Relaxed surfaces of Cr2V2C3 (Cmcm)

Miller indices refer to the conventional cell with roughly a = 2.9 Å, b = 9.3 Å, c = 9.6 Å. A slab's termination, or an adsorbate's site, needn't be the most stable one. Unless it was free, the lattice is the bulk crystal's, which may come from another functional.

A (130) slab (36 C, 24 Cr and 24 V atoms), relaxed in r2SCAN with the first 30 atoms held:
84
Lattice="6.4134 0 0 0 9.6217 0 0 0 26.7209" pbc="T T F"
Cr 2.658 2.405 10.926
Cr 2.098 7.216 11.538
C 4.096 7.216 11.626
V 5.895 5.967 11.937
V 5.895 8.466 11.937
C 1.426 5.47 12.112
C 1.426 8.963 12.112
Cr 3.355 0 12.296
Cr 3.355 4.811 12.296
C 5.284 0.659 12.48
C 5.284 4.152 12.48
V 0.814 1.156 12.655
V 0.814 3.655 12.655
C 2.614 2.405 12.966
Cr 4.612 2.405 13.055
Cr 4.051 7.216 13.666
C 6.049 7.216 13.755
V 1.436 5.967 14.066
V 1.436 8.466 14.066
C 3.379 5.47 14.241
C 3.379 8.963 14.241
Cr 5.308 0 14.425
Cr 5.308 4.811 14.425
C 0.824 0.659 14.609
C 0.824 4.152 14.609
V 2.768 1.156 14.784
V 2.768 3.655 14.784
C 4.567 2.405 15.095
Cr 0.152 2.405 15.183
Cr 6.005 7.216 15.795
C 0.303 7.216 7.468
Cr 4.741 7.216 7.488
C 3.965 5.416 7.738
C 3.965 9.016 7.738
V 2.007 5.95 7.839
V 2.007 8.482 7.839
Cr 5.857 0.082 8.144
C 1.378 0.696 8.102
C 1.378 4.115 8.102
Cr 5.857 4.729 8.144
V 3.314 1.151 8.476
V 3.314 3.66 8.476
C 5.14 2.405 8.571
Cr 0.74 2.405 8.798
Cr 0.188 7.216 9.479
C 2.227 7.216 9.47
V 3.936 5.971 9.816
V 3.936 8.461 9.816
C 5.903 5.458 9.984
C 5.903 8.975 9.984
Cr 1.385 0.103 10.196
Cr 1.385 4.708 10.196
C 3.332 0.662 10.356
C 3.332 4.149 10.356
V 5.273 1.176 10.538
V 5.273 3.635 10.538
C 0.691 2.405 10.76
C 1.558 7.216 15.961
V 3.391 5.986 16.183
V 3.391 8.446 16.183
C 5.331 5.473 16.365
C 5.331 8.959 16.365
Cr 0.865 4.914 16.524
Cr 0.865 9.518 16.524
C 2.76 0.647 16.737
C 2.76 4.164 16.737
V 4.727 1.161 16.905
V 4.727 3.65 16.905
Cr 2.062 2.405 17.242
C 0.023 2.405 17.251
Cr 1.51 7.216 17.923
C 3.524 7.216 18.15
V 5.349 5.962 18.245
V 5.349 8.471 18.245
Cr 2.806 4.892 18.576
C 0.872 5.507 18.619
C 0.872 8.926 18.619
Cr 2.806 9.54 18.576
V 0.243 1.139 18.882
V 0.243 3.672 18.882
C 4.698 0.605 18.983
C 4.698 4.206 18.983
Cr 3.922 2.405 19.233
C 1.947 2.405 19.253

A (001) slab (24 C, 16 Cr and 16 V atoms), relaxed in r2SCAN with the first 28 atoms held:
56
Lattice="4.9403 0 0 1.687 5.5269 0 0 0 32.5537" pbc="T T F"
Cr 4.956 1.468 12.091
C 1.797 2.465 12.091
Cr 5.8 4.232 12.091
C 2.64 5.228 12.091
V 2.441 0.756 13.341
V 3.285 3.519 13.341
C 4.12 1.756 13.837
C 4.964 4.519 13.837
Cr 0 0 14.496
Cr 0.844 2.763 14.496
C 1.664 1.008 15.155
C 2.507 3.771 15.155
V 3.342 2.008 15.652
V 4.186 4.771 15.652
C 3.987 0.299 16.902
Cr 0.828 1.295 16.902
C 4.83 3.062 16.902
Cr 1.671 4.059 16.902
V 3.342 2.008 18.151
V 4.186 4.771 18.151
C 1.664 1.008 18.648
C 2.507 3.771 18.648
Cr 0 0 19.307
Cr 0.844 2.763 19.307
C 4.12 1.756 19.966
C 4.964 4.519 19.966
V 2.441 0.756 20.463
V 3.285 3.519 20.463
Cr 0.786 1.292 7.445
Cr 1.63 4.056 7.445
C 4.125 0.253 7.727
C 4.969 3.016 7.727
V 3.402 1.986 8.491
V 4.246 4.749 8.491
C 1.68 1.003 9.068
C 2.524 3.766 9.068
Cr 0.017 0 9.742
Cr 0.86 2.763 9.742
C 4.121 1.76 10.327
C 4.964 4.523 10.327
V 2.449 0.753 10.846
V 3.292 3.517 10.846
Cr 4.963 1.472 21.705
Cr 5.807 4.236 21.705
C 1.808 2.458 21.775
C 2.652 5.222 21.775
V 2.475 0.733 22.93
V 3.319 3.497 22.93
C 4.169 1.721 23.486
C 5.012 4.485 23.486
Cr 0.935 2.716 24.012
Cr 1.779 5.48 24.012
C 1.671 0.99 24.859
C 2.514 3.753 24.859
V 3.258 1.999 25.17
V 4.102 4.763 25.17

A (131) slab (60 C, 40 Cr and 40 V atoms), relaxed in r2SCAN with the first 54 atoms held:
140
Lattice="6.4134 0 0 2.5061 19.7087 0 0 0 24.7342" pbc="T T F"
Cr 3.907 8.475 10.619
Cr 8.367 18.329 10.619
C 5.836 9.078 10.941
C 3.883 18.933 10.941
V 1.367 9.526 11.219
V 5.826 19.38 11.219
Cr 4.604 5.83 11.437
Cr 2.65 15.685 11.437
C 6.602 5.811 11.523
C 4.648 15.665 11.523
C 3.932 4.001 11.621
V 1.988 4.524 11.557
C 1.978 13.855 11.621
V 6.448 14.378 11.557
C 1.377 2.635 11.695
Cr 5.861 3.318 11.658
C 5.836 12.489 11.695
Cr 3.907 13.172 11.658
C 5.12 0.824 11.793
V 3.32 2.112 11.759
C 3.166 10.679 11.793
V 7.78 11.966 11.759
Cr 0.705 0.805 11.879
Cr 5.164 10.66 11.879
V 1.988 6.964 12.097
V 6.448 16.818 12.097
C 3.932 7.411 12.375
C 8.392 17.266 12.375
Cr 5.861 8.015 12.697
Cr 3.907 17.869 12.697
C 1.377 8.618 13.019
C 5.836 18.473 13.019
V 3.32 9.066 13.297
V 7.78 18.92 13.297
Cr 6.557 5.37 13.515
Cr 4.604 15.225 13.515
V 3.942 4.064 13.636
C 2.142 5.351 13.602
V 1.988 13.918 13.636
C 6.602 15.206 13.602
Cr 1.401 2.858 13.736
C 5.885 3.541 13.699
Cr 5.861 12.712 13.736
C 3.932 13.395 13.699
V 5.274 1.652 13.837
C 3.33 2.175 13.774
V 3.32 11.506 13.837
C 7.79 12.029 13.774
C 0.66 0.364 13.871
C 5.12 10.219 13.871
Cr 2.658 0.345 13.958
Cr 7.118 10.2 13.958
V 3.942 6.504 14.176
V 8.402 16.358 14.176
C 3.976 3.526 7.389
C 6.571 4.844 7.361
C 2.818 6.293 7.381
C 2.023 13.38 7.389
C 4.618 14.698 7.361
C 7.277 16.148 7.381
V 4.586 5.347 7.524
Cr 0.877 6.67 7.483
V 2.633 15.201 7.524
Cr 5.337 16.525 7.483
Cr 2.098 4.269 7.641
Cr 6.557 14.123 7.641
C 1.379 2.187 7.686
V 5.998 3.001 7.685
C 5.838 12.042 7.686
V 4.044 12.855 7.685
Cr 3.226 1.815 7.842
Cr 7.686 11.67 7.842
V 4.483 7.802 8.08
C 6.441 8.364 8.08
V 2.53 17.657 8.08
C 4.487 18.219 8.08
Cr 1.866 9.046 8.713
C 3.799 9.541 8.679
Cr 6.325 18.9 8.713
C 8.259 19.396 8.679
V 1.279 0.119 9.079
V 5.738 9.973 9.079
C 4.714 6.188 9.449
Cr 2.689 6.285 9.406
C 2.76 16.043 9.449
Cr 7.149 16.139 9.406
V 6.487 4.992 9.518
V 4.534 14.846 9.518
C 5.879 3.075 9.621
Cr 3.992 3.83 9.582
C 2.04 4.45 9.552
C 3.925 12.929 9.621
Cr 2.038 13.684 9.582
C 6.5 14.304 9.552
C 3.184 1.093 9.676
V 1.401 2.57 9.719
C 7.644 10.948 9.676
V 5.861 12.424 9.719
Cr 5.18 1.226 9.81
Cr 3.227 11.08 9.81
V 6.429 7.423 10.002
V 4.475 17.277 10.002
C 1.98 7.876 10.282
C 6.44 17.73 10.282
C 5.893 6.97 14.445
C 3.939 16.825 14.445
Cr 1.437 7.458 14.73
Cr 5.897 17.313 14.73
C 3.345 8.152 15.126
C 7.805 18.007 15.126
V 5.309 8.617 15.431
V 3.356 18.471 15.431
V 5.895 3.589 15.635
Cr 2.067 4.894 15.565
V 3.941 13.443 15.635
Cr 6.527 14.749 15.565
V 0.748 1.234 15.754
Cr 3.277 2.283 15.756
C 4.104 4.976 15.802
V 5.208 11.088 15.754
Cr 7.736 12.137 15.756
C 2.15 14.831 15.802
C 1.415 3.097 15.893
Cr 2.585 9.769 15.888
C 5.875 12.952 15.893
Cr 7.045 19.623 15.888
C 2.538 0.11 16.039
C 5.228 1.743 16.001
C 6.998 9.965 16.039
C 3.274 11.598 16.001
V 5.937 6.024 16.136
V 3.984 15.878 16.136
C 1.459 6.437 16.643
C 5.919 16.292 16.643
Cr 3.43 6.925 16.682
Cr 7.89 16.78 16.682
C 5.331 7.567 17.164
V 7.14 8.179 17.196
C 3.378 17.422 17.164
V 5.186 18.034 17.196

A (023) slab (48 C, 32 Cr and 32 V atoms), relaxed in r2SCAN with the first 46 atoms held:
112
Lattice="5.7787 0 0 1.4519 17.1324 0 0 0 25.1747" pbc="T T F"
V 2.883 2.809 10.751
V 5.772 2.809 10.751
C 1.44 1.443 11.077
C 4.329 1.443 11.077
C 1.44 4.434 11.158
C 4.329 4.434 11.158
C 1.454 9.818 11.207
C 4.344 9.818 11.207
Cr 0 0 11.261
Cr 2.889 0 11.261
C 2.887 7.314 11.314
C 5.776 7.314 11.314
C 2.901 12.699 11.363
C 5.791 12.699 11.363
C 2.901 15.689 11.444
C 5.791 15.689 11.444
V 1.458 14.323 11.77
V 4.348 14.323 11.77
Cr 1.485 11.53 12.156
Cr 4.374 11.53 12.156
V 2.901 9.01 12.356
V 5.79 9.01 12.356
Cr 1.447 6.611 12.587
Cr 4.336 6.611 12.587
V 2.883 4.213 12.819
V 5.772 4.213 12.819
Cr 1.409 1.693 13.019
Cr 4.298 1.693 13.019
V 2.888 16.032 13.404
V 5.777 16.032 13.404
C 1.445 14.666 13.731
C 4.334 14.666 13.731
C 2.882 0.524 13.812
C 5.771 0.524 13.812
C 2.896 5.908 13.861
C 5.786 5.908 13.861
Cr 2.894 13.223 13.914
Cr 5.783 13.223 13.914
C 1.44 3.405 13.968
C 4.329 3.405 13.968
C 1.454 8.789 14.016
C 4.344 8.789 14.016
C 1.454 11.78 14.097
C 4.344 11.78 14.097
V 2.901 10.414 14.424
V 5.79 10.414 14.424
V 5.764 12.064 7.642
Cr 4.353 14.756 7.617
V 2.912 12.071 7.656
Cr 1.415 9.442 7.908
Cr 4.302 9.434 7.93
C 5.752 8.124 8.123
V 1.423 6.606 8.209
V 4.336 6.606 8.201
C 2.876 5.264 8.302
C 5.765 5.264 8.335
C 2.871 8.177 8.438
C 2.878 13.828 8.465
C 5.816 13.818 8.454
C 1.454 11.275 8.641
C 2.893 2.459 8.75
C 5.78 2.451 8.747
Cr 1.439 3.893 8.726
Cr 4.319 3.905 8.747
C 4.344 11.251 8.667
C 4.342 16.609 9.014
V 1.451 1.102 9.118
V 4.33 1.101 9.116
C 1.459 16.753 9.205
Cr 2.843 15.504 9.56
Cr 5.877 15.495 9.555
V 1.454 13.032 9.687
V 4.352 12.971 9.761
Cr 2.89 10.65 10.032
Cr 5.784 10.667 10.046
V 1.473 8.058 10.183
V 4.301 8.06 10.17
Cr 2.868 5.575 10.374
Cr 5.757 5.594 10.378
Cr 2.915 7.648 14.801
Cr 5.805 7.629 14.797
V 1.482 5.162 15.004
V 4.31 5.165 14.992
Cr 2.894 2.573 15.143
Cr 5.778 2.556 15.129
V 1.432 0.251 15.414
V 4.329 0.191 15.487
Cr 1.359 14.86 15.62
Cr 4.392 14.851 15.614
C 5.776 13.602 15.97
V 1.454 12.121 16.058
V 4.333 12.121 16.057
C 2.893 13.746 16.161
Cr 1.464 9.318 16.428
Cr 4.345 9.329 16.448
C 2.89 10.764 16.425
C 5.782 10.772 16.428
C 4.33 1.948 16.534
C 1.439 1.971 16.508
C 2.912 5.045 16.737
C 1.42 16.537 16.721
C 4.358 16.527 16.709
C 5.797 7.959 16.841
C 2.907 7.959 16.871
V 1.447 6.617 16.973
V 4.36 6.617 16.966
C 5.809 5.099 17.051
Cr 1.481 3.789 17.245
Cr 4.368 3.781 17.267
V 2.871 1.152 17.519
V 5.798 1.158 17.532
Cr 2.882 15.599 17.558
